Relaxed surfaces of Zr2Pd3Ni3 (P3m1)

Miller indices refer to the conventional cell with roughly a = 5.5 Å, c = 8.8 Å. A slab's termination, or an adsorbate's site, needn't be the most stable one. Unless it was free, the lattice is the bulk crystal's, which may come from another functional.

A (0001) slab with CO added as an adsorbate (CNi6OPd6Zr4), relaxed in RPBE with the first 8 atoms held:
18
Lattice="5.5879 0 0 -2.794 4.8393 0 0 0 21.6188" pbc="T T F"
Pd 2.794 0.009 6.269
Pd 1.405 2.415 6.269
Pd 4.183 2.415 6.269
Zr 0 0 6.529
Ni 0 1.734 8.503
Ni -1.292 3.972 8.503
Ni 1.292 3.972 8.503
Zr 2.794 1.613 8.556
Zr 2.786 4.834 10.533
Ni -1.324 2.461 10.656
Ni 1.352 2.458 10.655
Ni 0.011 4.78 10.655
Pd 1.352 0.78 12.775
Pd 4.126 0.762 12.873
Zr -0.062 3.19 12.883
Pd 2.724 3.192 12.87
C 4.018 2.317 14.519
O 3.58 2.067 15.582

A (0001) slab with CO added as an adsorbate (CNi6OPd6Zr4), relaxed in RPBE with the first 8 atoms held:
18
Lattice="5.5879 0 0 -2.794 4.8393 0 0 0 21.6188" pbc="T T F"
Pd 1.397 0.806 6.297
Pd 4.191 0.806 6.297
Pd 2.794 3.227 6.297
Zr 0 3.226 6.359
Ni -1.358 2.442 8.489
Ni 1.358 2.442 8.489
Ni 0 4.795 8.489
Zr 0 0 8.568
Zr 2.812 1.623 10.649
Ni -0.001 1.765 10.621
Ni -1.266 3.955 10.621
Ni 1.297 3.975 10.598
Zr 0.038 0.021 12.55
Pd 2.859 0.036 12.87
Pd 1.461 2.457 12.87
Pd -1.294 2.478 13.062
C -1.126 2.577 15
O -1.151 2.566 16.155
